Relaxed surfaces of Mn2FeRu5 (Amm2)

Miller indices refer to the conventional cell with roughly a = 4.2 Å, b = 5.3 Å, c = 9.2 Å. A slab's termination, or an adsorbate's site, needn't be the most stable one. Unless it was free, the lattice is the bulk crystal's, which may come from another functional.

A (100) slab (3 Fe, 6 Mn and 15 Ru atoms, net moment 4.6 μB), relaxed in r2SCAN with the first 12 atoms held:
24
Lattice="5.3147 0 0 -2.541 4.6679 0 0 0 25.1423" pbc="T T F"
Mn 2.722 1.541 5.862
Ru 0.061 1.561 6.042
Ru -1.199 3.871 6.032
Ru 1.432 3.868 6.042
Ru 2.66 0.03 8.081
Mn 5.312 0.002 8.125
Ru 4.019 2.317 8.081
Fe 1.339 2.363 8.095
Mn 2.729 1.537 10.249
Ru 0.066 1.562 10.249
Ru -1.224 3.885 10.249
Ru 1.434 3.863 10.249
Ru 2.652 0.006 12.389
Mn 5.301 0.008 12.371
Ru 4.037 2.336 12.389
Fe 1.343 2.36 12.377
Mn 2.744 1.527 14.519
Ru 0.086 1.556 14.535
Ru 1.448 3.849 14.535
Ru -1.234 3.891 14.541
Ru -1.243 2.33 16.604
Fe 1.377 2.34 16.607
Ru 0.133 4.646 16.604
Mn 0 0 16.71

A (100) slab with N added as an adsorbate (9 Fe, 18 Mn, 1 N and 45 Ru atoms, net moment 15 μB), relaxed in r2SCAN with the first 36 atoms held:
73
Lattice="-7.8556 4.6679 0 -0.2327 -9.3357 0 0 0 25.1423" pbc="T T F"
Mn -5.366 -3.127 5.862
Mn -7.907 1.541 5.862
Mn -2.593 1.541 5.862
Ru -4.116 -5.467 6.042
Ru -1.432 -5.465 6.032
Ru -8.028 -3.107 6.042
Ru -2.713 -3.107 6.042
Ru -6.657 -0.8 6.042
Ru -3.973 -0.797 6.032
Ru -1.342 -0.8 6.042
Ru -5.254 1.561 6.042
Ru -6.514 3.871 6.032
Ru -1.528 -7.019 8.081
Mn -2.776 -4.666 8.125
Ru -5.428 -4.638 8.081
Ru -4.069 -2.351 8.081
Fe -6.75 -2.305 8.095
Fe -1.435 -2.305 8.095
Ru -7.969 0.03 8.081
Mn -5.317 0.002 8.125
Ru -2.654 0.03 8.081
Mn -0.003 0.002 8.125
Ru -6.61 2.317 8.081
Fe -3.976 2.363 8.095
Ru -4.114 -5.473 10.249
Ru -1.456 -5.451 10.249
Ru -8.022 -3.106 10.249
Mn -5.36 -3.131 10.249
Ru -2.708 -3.106 10.249
Ru -6.655 -0.805 10.249
Ru -3.997 -0.783 10.249
Ru -1.34 -0.805 10.249
Mn -7.901 1.537 10.249
Mn -2.586 1.537 10.249
Ru -5.248 1.562 10.249
Ru -6.538 3.885 10.249
Ru -1.513 -6.999 12.389
Ru -5.438 -4.66 12.389
Mn -2.789 -4.659 12.368
Ru -0.122 -4.665 12.388
Fe -6.744 -2.309 12.382
Ru -4.046 -2.336 12.389
Fe -1.432 -2.307 12.374
Mn -5.324 0.006 12.358
Ru -2.656 0.003 12.389
Mn -0.015 0.01 12.368
Ru -6.59 2.338 12.388
Fe -3.97 2.359 12.382
Mn -2.807 -7.804 14.518
Ru -4.107 -5.486 14.531
Ru -1.467 -5.441 14.537
Ru -8.008 -3.106 14.531
Mn -5.35 -3.14 14.518
Ru -2.688 -3.108 14.548
Ru -6.646 -0.816 14.533
Ru -4.005 -0.778 14.534
Ru -1.329 -0.821 14.548
Mn -7.882 1.525 14.51
Ru -5.234 1.56 14.533
Ru -6.552 3.89 14.537
Fe -4.17 -6.994 16.607
Ru -1.518 -7.011 16.613
Ru -5.43 -4.651 16.613
Fe -6.713 -2.329 16.607
Ru -4.018 -2.329 16.606
Ru -2.649 -0.026 16.606
Mn -0.242 -9.285 16.676
Ru -0.119 -4.766 16.666
Mn -2.822 -4.684 16.676
Fe -1.469 -2.285 16.71
Mn -5.286 -0.017 16.658
Ru -6.5 2.384 16.666
N -7.926 1.551 17.582

A (100) slab with N added as an adsorbate (9 Fe, 18 Mn, 1 N and 45 Ru atoms, net moment 12.4 μB), relaxed in r2SCAN with the first 36 atoms held:
73
Lattice="-7.8556 4.6679 0 -0.2327 -9.3357 0 0 0 25.1423" pbc="T T F"
Mn -5.366 -3.127 5.862
Mn -7.907 1.541 5.862
Mn -2.593 1.541 5.862
Ru -4.116 -5.467 6.042
Ru -1.432 -5.465 6.032
Ru -8.028 -3.107 6.042
Ru -2.713 -3.107 6.042
Ru -6.657 -0.8 6.042
Ru -3.973 -0.797 6.032
Ru -1.342 -0.8 6.042
Ru -5.254 1.561 6.042
Ru -6.514 3.871 6.032
Ru -1.528 -7.019 8.081
Mn -2.776 -4.666 8.125
Ru -5.428 -4.638 8.081
Ru -4.069 -2.351 8.081
Fe -6.75 -2.305 8.095
Fe -1.435 -2.305 8.095
Ru -7.969 0.03 8.081
Mn -5.317 0.002 8.125
Ru -2.654 0.03 8.081
Mn -0.003 0.002 8.125
Ru -6.61 2.317 8.081
Fe -3.976 2.363 8.095
Ru -4.114 -5.473 10.249
Ru -1.456 -5.451 10.249
Ru -8.022 -3.106 10.249
Mn -5.36 -3.131 10.249
Ru -2.708 -3.106 10.249
Ru -6.655 -0.805 10.249
Ru -3.997 -0.783 10.249
Ru -1.34 -0.805 10.249
Mn -7.901 1.537 10.249
Mn -2.586 1.537 10.249
Ru -5.248 1.562 10.249
Ru -6.538 3.885 10.249
Mn -0.246 -9.326 12.369
Ru -1.513 -7.002 12.388
Ru -5.431 -4.666 12.39
Mn -2.783 -4.662 12.382
Ru -0.121 -4.659 12.388
Fe -6.745 -2.308 12.373
Ru -4.046 -2.335 12.39
Fe -1.434 -2.306 12.378
Mn -5.329 0.007 12.369
Ru -2.663 0.012 12.387
Ru -6.598 2.334 12.387
Fe -3.975 2.362 12.378
Mn -2.809 -7.795 14.525
Ru -4.097 -5.478 14.549
Ru -1.446 -5.456 14.522
Ru -8.013 -3.112 14.541
Mn -5.351 -3.137 14.508
Ru -2.695 -3.118 14.549
Ru -6.645 -0.81 14.541
Ru -4.008 -0.775 14.533
Ru -1.327 -0.811 14.531
Mn -7.9 1.526 14.525
Ru -5.237 1.553 14.531
Ru -6.55 3.891 14.533
Ru -5.427 -4.666 16.604
Fe -6.684 -2.344 16.586
Ru -4.043 -2.338 16.605
Fe -1.43 -2.274 16.608
Ru -2.663 -0.033 16.6
Fe -4.001 2.344 16.608
Ru -6.559 2.355 16.6
Ru -1.541 -7.063 16.665
Mn -2.83 -4.634 16.723
Mn -5.324 0.007 16.71
Mn -0.011 0.006 16.71
Ru -7.936 0.063 16.666
N -1.454 -5.452 17.659

A (100) slab with O added as an adsorbate (9 Fe, 18 Mn, 1 O and 45 Ru atoms, net moment 12.4 μB), relaxed in r2SCAN with the first 36 atoms held:
73
Lattice="-7.8556 4.6679 0 -0.2327 -9.3357 0 0 0 25.1423" pbc="T T F"
Mn -5.366 -3.127 5.862
Mn -7.907 1.541 5.862
Mn -2.593 1.541 5.862
Ru -4.116 -5.467 6.042
Ru -1.432 -5.465 6.032
Ru -8.028 -3.107 6.042
Ru -2.713 -3.107 6.042
Ru -6.657 -0.8 6.042
Ru -3.973 -0.797 6.032
Ru -1.342 -0.8 6.042
Ru -5.254 1.561 6.042
Ru -6.514 3.871 6.032
Ru -1.528 -7.019 8.081
Mn -2.776 -4.666 8.125
Ru -5.428 -4.638 8.081
Ru -4.069 -2.351 8.081
Fe -6.75 -2.305 8.095
Fe -1.435 -2.305 8.095
Ru -7.969 0.03 8.081
Mn -5.317 0.002 8.125
Ru -2.654 0.03 8.081
Mn -0.003 0.002 8.125
Ru -6.61 2.317 8.081
Fe -3.976 2.363 8.095
Ru -4.114 -5.473 10.249
Ru -1.456 -5.451 10.249
Ru -8.022 -3.106 10.249
Mn -5.36 -3.131 10.249
Ru -2.708 -3.106 10.249
Ru -6.655 -0.805 10.249
Ru -3.997 -0.783 10.249
Ru -1.34 -0.805 10.249
Mn -7.901 1.537 10.249
Mn -2.586 1.537 10.249
Ru -5.248 1.562 10.249
Ru -6.538 3.885 10.249
Mn -0.244 -9.323 12.372
Fe -4.206 -6.973 12.376
Ru -1.511 -7.001 12.387
Ru -5.429 -4.666 12.39
Mn -2.783 -4.663 12.382
Ru -0.121 -4.662 12.387
Fe -6.746 -2.307 12.37
Ru -4.045 -2.336 12.39
Fe -1.434 -2.308 12.376
Mn -5.331 0.004 12.372
Ru -2.664 0.012 12.386
Ru -6.599 2.334 12.386
Mn -2.806 -7.792 14.522
Ru -1.444 -5.458 14.528
Mn -5.352 -3.136 14.505
Ru -4.004 -0.777 14.531
Ru -1.323 -0.815 14.523
Mn -7.901 1.522 14.522
Ru -5.232 1.552 14.523
Ru -6.547 3.888 14.531
Ru -4.095 -5.474 14.552
Ru -8.018 -3.112 14.551
Ru -2.698 -3.122 14.552
Ru -6.648 -0.806 14.551
Ru -5.421 -4.666 16.604
Fe -6.685 -2.344 16.591
Ru -4.041 -2.344 16.604
Fe -1.43 -2.267 16.599
Ru -2.645 -0.003 16.589
Ru -6.577 2.324 16.589
Fe -4.008 2.34 16.599
Ru -1.539 -7.074 16.668
Mn -5.315 0.001 16.704
Mn -0.001 0 16.704
Ru -7.926 0.066 16.668
Mn -2.805 -4.649 16.758
O -1.445 -5.457 17.805

A (100) slab with O added as an adsorbate (9 Fe, 18 Mn, 1 O and 45 Ru atoms, net moment 14.8 μB), relaxed in r2SCAN with the first 36 atoms held:
73
Lattice="-7.8556 4.6679 0 -0.2327 -9.3357 0 0 0 25.1423" pbc="T T F"
Mn -5.366 -3.127 5.862
Mn -7.907 1.541 5.862
Mn -2.593 1.541 5.862
Ru -4.116 -5.467 6.042
Ru -1.432 -5.465 6.032
Ru -8.028 -3.107 6.042
Ru -2.713 -3.107 6.042
Ru -6.657 -0.8 6.042
Ru -3.973 -0.797 6.032
Ru -1.342 -0.8 6.042
Ru -5.254 1.561 6.042
Ru -6.514 3.871 6.032
Ru -1.528 -7.019 8.081
Mn -2.776 -4.666 8.125
Ru -5.428 -4.638 8.081
Ru -4.069 -2.351 8.081
Fe -6.75 -2.305 8.095
Fe -1.435 -2.305 8.095
Ru -7.969 0.03 8.081
Mn -5.317 0.002 8.125
Ru -2.654 0.03 8.081
Mn -0.003 0.002 8.125
Ru -6.61 2.317 8.081
Fe -3.976 2.363 8.095
Ru -4.114 -5.473 10.249
Ru -1.456 -5.451 10.249
Ru -8.022 -3.106 10.249
Mn -5.36 -3.131 10.249
Ru -2.708 -3.106 10.249
Ru -6.655 -0.805 10.249
Ru -3.997 -0.783 10.249
Ru -1.34 -0.805 10.249
Mn -7.901 1.537 10.249
Mn -2.586 1.537 10.249
Ru -5.248 1.562 10.249
Ru -6.538 3.885 10.249
Fe -4.202 -6.975 12.386
Ru -1.506 -7.004 12.389
Ru -5.435 -4.665 12.387
Mn -2.782 -4.663 12.36
Fe -6.746 -2.307 12.373
Ru -4.048 -2.332 12.387
Fe -1.43 -2.311 12.386
Ru -7.971 0.003 12.389
Mn -5.33 0.008 12.369
Ru -2.666 0.008 12.393
Mn -0.014 0.009 12.369
Ru -6.597 2.338 12.393
Ru -4.108 -5.483 14.538
Ru -6.775 -5.438 14.542
Ru -1.458 -5.449 14.537
Mn -5.341 -3.142 14.51
Ru -2.696 -3.107 14.538
Ru -4.01 -0.785 14.542
Ru -1.328 -0.819 14.525
Mn -7.889 1.529 14.527
Mn -2.573 1.53 14.527
Ru -5.23 1.558 14.525
Ru -8.001 -3.106 14.555
Ru -6.645 -0.823 14.555
Ru -1.475 -6.998 16.615
Fe -1.401 -2.325 16.611
Ru -7.962 -0.027 16.615
Ru -2.655 -0.012 16.609
Ru -6.574 2.338 16.609
Fe -3.942 2.343 16.611
Ru -5.43 -4.77 16.665
Mn -2.746 -4.685 16.659
Fe -6.771 -2.293 16.712
Ru -3.954 -2.286 16.665
Mn -0.053 -0.02 16.672
Mn -5.323 0.055 16.672
O -5.397 -3.109 17.734

A (100) slab with O added as an adsorbate (9 Fe, 18 Mn, 1 O and 45 Ru atoms, net moment 12.9 μB), relaxed in r2SCAN with the first 36 atoms held:
73
Lattice="-7.8556 4.6679 0 -0.2327 -9.3357 0 0 0 25.1423" pbc="T T F"
Mn -5.366 -3.127 5.862
Mn -7.907 1.541 5.862
Mn -2.593 1.541 5.862
Ru -4.116 -5.467 6.042
Ru -1.432 -5.465 6.032
Ru -8.028 -3.107 6.042
Ru -2.713 -3.107 6.042
Ru -6.657 -0.8 6.042
Ru -3.973 -0.797 6.032
Ru -1.342 -0.8 6.042
Ru -5.254 1.561 6.042
Ru -6.514 3.871 6.032
Ru -1.528 -7.019 8.081
Mn -2.776 -4.666 8.125
Ru -5.428 -4.638 8.081
Ru -4.069 -2.351 8.081
Fe -6.75 -2.305 8.095
Fe -1.435 -2.305 8.095
Ru -7.969 0.03 8.081
Mn -5.317 0.002 8.125
Ru -2.654 0.03 8.081
Mn -0.003 0.002 8.125
Ru -6.61 2.317 8.081
Fe -3.976 2.363 8.095
Ru -4.114 -5.473 10.249
Ru -1.456 -5.451 10.249
Ru -8.022 -3.106 10.249
Mn -5.36 -3.131 10.249
Ru -2.708 -3.106 10.249
Ru -6.655 -0.805 10.249
Ru -3.997 -0.783 10.249
Ru -1.34 -0.805 10.249
Mn -7.901 1.537 10.249
Mn -2.586 1.537 10.249
Ru -5.248 1.562 10.249
Ru -6.538 3.885 10.249
Mn -0.242 -9.328 12.375
Fe -4.201 -6.971 12.386
Ru -1.508 -6.999 12.392
Ru -5.439 -4.656 12.382
Mn -2.787 -4.66 12.37
Ru -0.122 -4.665 12.392
Fe -6.74 -2.305 12.378
Ru -4.048 -2.328 12.387
Fe -1.43 -2.311 12.381
Mn -5.326 0.012 12.371
Ru -2.656 0.011 12.386
Ru -6.587 2.33 12.379
Mn -2.808 -7.797 14.524
Ru -4.113 -5.474 14.502
Ru -6.768 -5.438 14.546
Ru -1.472 -5.44 14.545
Ru -7.993 -3.112 14.534
Mn -5.337 -3.137 14.521
Ru -2.681 -3.115 14.545
Ru -6.63 -0.814 14.532
Ru -4.001 -0.76 14.528
Ru -1.322 -0.814 14.532
Mn -7.881 1.531 14.514
Ru -5.23 1.564 14.547
Ru -1.447 -7.024 16.59
Ru -5.464 -4.596 16.648
Fe -6.703 -2.323 16.601
Ru -4.012 -2.277 16.588
Fe -1.408 -2.325 16.603
Ru -7.962 -0.003 16.594
Ru -2.637 -0.006 16.599
Ru -6.625 2.29 16.595
Mn -2.762 -4.657 16.734
Mn -5.313 0.007 16.702
Fe -3.926 2.322 16.679
Mn -7.845 4.657 16.687
O -4.101 -5.498 17.784
